Relaxed structures from a DFT study of Er in place of Al at the 180° domain wall on (10-10) in wurtzite AlN

They can include metastable forms and reference structures, such as a clean host or a free molecule. Learned potentials proposed many of the starting structures, and made any amorphous part.

The defect with the wall at one place (Al107ErN108), relaxed in r2SCAN+rVV10:
216
Lattice="9.9454 0 0 0 9.3111 0 -0.0006 1.5534 24.2525" pbc="T T T"
N 2.726 2.241 0.939
Al 4.644 2.241 0.945
N 7.697 2.241 0.936
Al 9.616 2.241 0.94
N 2.726 5.347 0.939
Al 4.644 5.347 0.945
N 7.697 5.347 0.937
Al 9.616 5.347 0.94
N 2.726 8.449 0.94
Al 4.644 8.449 0.946
N 7.697 8.449 0.938
Al 9.616 8.449 0.943
N 0.255 0.691 1.804
Al 2.142 0.69 1.798
N 5.227 0.69 1.811
Al 7.114 0.69 1.798
N 0.256 3.794 1.797
Al 2.142 3.794 1.795
N 5.228 3.794 1.808
Al 7.113 3.794 1.794
N 0.255 6.897 1.805
Al 2.142 6.898 1.799
N 5.228 6.898 1.811
Al 7.114 6.898 1.798
N 2.732 0.691 3.595
Al 4.626 0.691 3.602
N 7.704 0.691 3.595
Al 9.599 0.692 3.594
N 2.734 3.794 3.589
Al 4.626 3.794 3.598
N 7.703 3.794 3.59
Al 9.597 3.794 3.583
N 2.732 6.897 3.596
Al 4.626 6.898 3.602
N 7.704 6.897 3.595
Al 9.599 6.896 3.595
N 0.245 2.249 4.47
Al 2.144 2.245 4.481
N 5.218 2.244 4.488
Al 7.114 2.244 4.483
N 0.245 5.339 4.47
Al 2.144 5.343 4.481
N 5.218 5.345 4.488
Al 7.114 5.344 4.483
N 0.246 8.45 4.475
Al 2.143 8.45 4.485
N 5.217 8.45 4.491
Al 7.116 8.45 4.485
N 2.732 2.248 6.272
Al 4.627 2.245 6.278
N 7.699 2.248 6.276
Al 9.595 2.257 6.254
N 2.732 5.34 6.272
Al 4.627 5.343 6.279
N 7.699 5.341 6.276
Al 9.595 5.331 6.254
N 2.728 8.45 6.281
Al 4.625 8.45 6.282
N 7.704 8.45 6.277
Al 9.603 8.45 6.263
N 0.241 0.714 7.118
N 0.241 6.874 7.118
Al 2.137 0.699 7.161
N 5.218 0.693 7.171
Al 7.113 0.692 7.165
N 0.241 3.794 7.171
Al 2.141 3.794 7.172
N 5.214 3.794 7.181
Al 7.11 3.794 7.176
Al 2.137 6.889 7.161
N 5.218 6.895 7.171
Al 7.112 6.896 7.165
N 2.739 0.717 8.949
Al 9.601 0.708 8.897
N 2.739 6.872 8.949
Al 9.601 6.881 8.897
Al 4.621 0.708 8.959
N 7.694 0.686 8.964
N 2.721 3.794 8.967
Al 4.623 3.794 8.973
N 7.703 3.794 8.969
Al 9.6 3.794 8.967
Al 4.621 6.881 8.959
N 7.694 6.903 8.964
N 0.325 8.45 9.606
Al 2.179 8.45 9.798
Al 7.041 8.45 9.836
N 0.229 2.233 9.869
Al 2.132 2.244 9.863
N 5.219 2.245 9.871
Al 7.112 2.241 9.859
Al 2.132 5.345 9.863
N 5.219 5.344 9.871
Al 7.112 5.347 9.859
N 0.229 5.355 9.869
N 5.151 8.45 9.853
N 2.746 2.267 11.649
N 2.746 5.322 11.649
N 7.695 2.233 11.66
Al 4.617 2.263 11.668
Al 9.59 2.281 11.684
Al 4.617 5.326 11.668
Al 9.59 5.308 11.684
N 7.695 5.356 11.66
Er 9.651 8.45 11.671
N 2.658 8.45 11.661
Al 4.593 8.45 11.673
N 7.473 8.45 11.656
Al 2.136 3.795 12.535
N 5.218 3.795 12.549
Al 7.13 3.795 12.536
Al 7.034 6.88 12.536
Al 7.034 10.02 12.536
N 0.22 3.795 12.55
Al 2.21 6.847 12.581
N 5.121 6.884 12.566
N 5.121 10.016 12.566
Al 2.21 10.053 12.581
N 0.327 0.9 12.667
N 0.327 6.689 12.667
Al 0.328 3.795 14.432
N 2.251 3.795 14.418
Al 5.323 3.795 14.429
N 7.243 3.795 14.414
Al 5.28 6.893 14.446
N 7.207 6.894 14.408
Al 5.28 10.008 14.446
N 7.207 10.007 14.408
Al 0.392 6.859 14.49
N 2.312 6.899 14.464
Al 0.392 10.042 14.49
N 2.312 10.002 14.464
Al 7.814 2.239 15.284
Al 2.852 2.26 15.307
N 4.735 2.258 15.312
N 9.7 2.258 15.338
Al 2.852 5.33 15.307
N 4.735 5.332 15.312
N 9.7 5.332 15.338
Al 7.814 5.35 15.284
Al 2.865 8.45 15.322
N 4.742 8.45 15.319
Al 7.81 8.45 15.264
N 9.712 8.45 15.284
N 2.253 2.249 17.101
Al 5.333 2.246 17.101
N 7.225 2.243 17.086
Al 0.356 2.253 17.116
Al 0.357 5.337 17.116
N 2.253 5.341 17.101
Al 5.333 5.343 17.101
N 7.225 5.346 17.086
Al 0.353 8.45 17.096
N 2.248 8.45 17.104
Al 5.342 8.45 17.101
N 7.236 8.45 17.076
Al 2.843 3.795 17.994
N 4.74 3.795 17.991
Al 7.812 3.795 17.98
N 9.708 3.795 18.006
Al 2.841 6.897 17.986
N 4.74 6.899 17.984
Al 7.815 6.898 17.975
N 9.712 6.899 17.986
Al 2.841 10.004 17.986
N 4.74 10.002 17.984
Al 7.815 10.003 17.975
N 9.712 10.002 17.986
Al 0.353 3.795 19.789
N 2.251 3.795 19.783
Al 5.327 3.795 19.781
N 7.223 3.795 19.773
Al 0.353 6.9 19.778
N 2.251 6.898 19.777
Al 5.326 6.899 19.776
N 7.224 6.899 19.768
Al 0.353 10.002 19.777
N 2.251 10.003 19.777
Al 5.326 10.003 19.776
N 7.224 10.002 19.768
Al 2.843 2.242 20.665
N 4.737 2.242 20.668
Al 7.815 2.242 20.658
N 9.709 2.24 20.669
Al 2.843 5.348 20.665
N 4.737 5.348 20.668
Al 7.815 5.348 20.658
N 9.709 5.35 20.669
Al 2.843 8.451 20.661
N 4.737 8.451 20.665
Al 7.815 8.451 20.657
N 9.709 8.451 20.666
N 7.213 2.243 22.45
N 7.213 5.348 22.45
N 7.214 8.451 22.448
Al 0.354 2.242 22.464
N 2.241 2.243 22.455
Al 5.327 2.243 22.463
Al 0.354 5.348 22.464
N 2.241 5.348 22.455
Al 5.327 5.348 22.463
Al 0.354 8.451 22.462
N 2.241 8.451 22.452
Al 5.327 8.451 22.462
Al 2.825 3.795 23.317
N 4.745 3.795 23.322
Al 7.796 3.795 23.313
N 9.715 3.795 23.318
Al 2.825 6.9 23.317
N 4.745 6.9 23.322
Al 7.796 6.9 23.313
N 9.715 6.9 23.319
Al 2.825 10.002 23.318
N 4.744 10.002 23.323
Al 7.797 10.002 23.315
N 9.716 10.002 23.321

The defect with the wall at one place (Al107ErN108), relaxed in r2SCAN+rVV10:
216
Lattice="9.9454 0 0 0 9.3111 0 -0.0006 1.5534 24.2525" pbc="T T T"
N 2.727 2.241 0.938
Al 4.645 2.241 0.943
N 7.698 2.241 0.937
Al 9.617 2.241 0.94
N 2.727 5.347 0.938
Al 4.645 5.346 0.944
N 7.697 5.346 0.938
Al 9.617 5.347 0.941
N 2.727 8.449 0.94
Al 4.645 8.449 0.945
N 7.698 8.449 0.939
Al 9.617 8.449 0.944
N 0.256 0.691 1.805
Al 2.143 0.69 1.798
N 5.229 0.69 1.81
Al 7.115 0.69 1.799
N 0.257 3.794 1.797
Al 2.144 3.794 1.794
N 5.229 3.794 1.807
Al 7.115 3.794 1.795
N 0.256 6.897 1.806
Al 2.143 6.898 1.799
N 5.229 6.897 1.81
Al 7.115 6.897 1.799
N 2.735 0.691 3.595
Al 4.629 0.691 3.602
N 7.707 0.691 3.596
Al 9.602 0.692 3.595
N 2.736 3.794 3.589
Al 4.629 3.794 3.598
N 7.706 3.794 3.591
Al 9.6 3.794 3.583
N 2.735 6.897 3.595
Al 4.628 6.897 3.602
N 7.707 6.897 3.596
Al 9.602 6.896 3.595
N 0.248 2.25 4.471
Al 2.147 2.245 4.481
N 5.221 2.244 4.488
Al 7.117 2.244 4.485
N 0.248 5.338 4.471
Al 2.147 5.343 4.481
N 5.221 5.344 4.488
Al 7.117 5.344 4.485
N 0.249 8.45 4.476
Al 2.146 8.45 4.485
N 5.22 8.45 4.491
Al 7.119 8.45 4.487
N 2.737 2.248 6.272
Al 4.631 2.245 6.278
N 7.703 2.248 6.277
Al 9.599 2.258 6.255
N 2.737 5.34 6.272
Al 4.631 5.343 6.278
N 7.703 5.341 6.278
Al 9.599 5.33 6.255
N 2.731 8.45 6.281
Al 4.63 8.45 6.282
N 7.708 8.45 6.279
Al 9.607 8.45 6.263
N 0.246 0.715 7.119
N 0.246 6.873 7.119
Al 2.141 0.699 7.161
N 5.223 0.693 7.17
Al 7.118 0.692 7.168
N 0.246 3.794 7.175
Al 2.146 3.794 7.173
N 5.218 3.794 7.181
Al 7.115 3.794 7.179
Al 2.141 6.889 7.161
N 5.223 6.895 7.17
Al 7.118 6.896 7.168
N 2.745 0.718 8.948
Al 9.606 0.709 8.896
N 2.745 6.87 8.948
Al 9.606 6.88 8.896
Al 4.626 0.709 8.957
N 7.7 0.685 8.968
N 2.727 3.794 8.968
Al 4.628 3.794 8.972
N 7.708 3.794 8.973
Al 9.604 3.794 8.97
Al 4.626 6.88 8.957
N 7.7 6.903 8.968
N 0.335 8.45 9.6
Al 2.189 8.45 9.799
Al 7.046 8.45 9.845
N 0.236 2.232 9.874
Al 2.141 2.244 9.868
N 5.225 2.245 9.871
Al 7.121 2.241 9.87
Al 2.141 5.344 9.868
N 5.225 5.343 9.87
Al 7.121 5.348 9.87
N 0.235 5.356 9.874
N 5.154 8.45 9.85
N 7.696 2.236 11.67
N 2.744 2.264 11.653
Al 4.626 2.259 11.662
Al 9.602 2.282 11.688
N 2.744 5.325 11.653
Al 4.626 5.33 11.662
Al 9.602 5.307 11.688
N 7.696 5.354 11.67
N 2.654 8.45 11.662
Al 4.609 8.45 11.667
Er 9.659 8.45 11.655
N 7.474 8.45 11.664
N 0.241 3.794 12.582
Al 2.132 3.795 12.563
N 5.223 3.795 12.572
Al 7.113 3.795 12.565
Al 2.186 6.847 12.597
N 5.152 6.883 12.579
Al 7.04 6.882 12.572
N 5.152 10.017 12.579
Al 7.04 10.018 12.572
Al 2.186 10.053 12.597
N 0.331 0.894 12.703
N 0.331 6.695 12.703
N 2.731 3.795 14.362
Al 4.623 3.795 14.371
N 7.713 3.795 14.357
Al 9.602 3.795 14.387
N 2.748 6.894 14.396
Al 4.621 6.894 14.394
N 7.705 6.894 14.352
Al 9.6 6.855 14.425
N 2.748 10.006 14.396
Al 4.621 10.006 14.394
N 7.705 10.006 14.352
Al 9.6 10.045 14.425
Al 2.145 2.249 15.249
N 5.213 2.249 15.24
Al 7.129 2.248 15.233
Al 2.145 5.34 15.249
N 5.213 5.34 15.241
Al 7.129 5.341 15.233
N 0.223 8.45 15.24
Al 2.149 8.45 15.238
N 5.22 8.45 15.236
Al 7.136 8.45 15.226
N 0.226 2.268 15.295
N 0.226 5.322 15.295
N 2.262 2.246 17.126
Al 5.311 2.245 17.118
N 7.231 2.244 17.11
N 2.262 5.344 17.126
Al 5.311 5.345 17.118
N 7.231 5.346 17.11
Al 0.334 8.45 17.124
N 2.252 8.45 17.115
Al 5.318 8.45 17.114
N 7.238 8.45 17.106
Al 0.342 2.252 17.152
Al 0.342 5.337 17.152
Al 2.846 3.795 17.985
N 4.732 3.795 17.988
Al 7.812 3.795 17.977
N 9.697 3.795 18.016
Al 2.842 6.9 17.975
N 4.73 6.901 17.981
Al 7.814 6.898 17.972
N 9.7 6.9 17.993
Al 2.842 10.001 17.975
N 4.73 10 17.981
Al 7.814 10.003 17.972
N 9.7 10.001 17.993
Al 0.354 3.795 19.797
N 2.25 3.795 19.78
Al 5.326 3.795 19.781
N 7.22 3.795 19.774
Al 0.353 6.9 19.785
N 2.25 6.9 19.773
Al 5.326 6.899 19.776
N 7.221 6.899 19.77
Al 0.354 10.001 19.784
N 2.25 10.002 19.773
Al 5.326 10.002 19.776
N 7.221 10.002 19.769
Al 2.84 2.241 20.66
N 4.735 2.242 20.664
Al 7.812 2.242 20.658
N 9.707 2.24 20.672
Al 2.84 5.348 20.66
N 4.735 5.348 20.664
Al 7.812 5.348 20.658
N 9.707 5.35 20.671
Al 2.84 8.451 20.659
N 4.735 8.451 20.663
Al 7.811 8.451 20.656
N 9.707 8.451 20.668
N 7.213 8.451 22.449
Al 0.354 2.241 22.466
N 2.241 2.242 22.453
Al 5.327 2.242 22.462
N 7.213 2.242 22.451
Al 0.354 5.348 22.466
N 2.241 5.348 22.453
Al 5.327 5.348 22.461
N 7.213 5.348 22.451
Al 0.354 8.451 22.463
N 2.241 8.451 22.451
Al 5.327 8.451 22.461
Al 2.825 3.795 23.315
N 4.744 3.795 23.32
Al 7.796 3.795 23.314
N 9.715 3.795 23.319
Al 2.825 6.9 23.315
N 4.744 6.9 23.32
Al 7.796 6.9 23.314
N 9.715 6.9 23.32
Al 2.825 10.002 23.317
N 4.744 10.002 23.321
Al 7.796 10.002 23.315
N 9.716 10.002 23.323
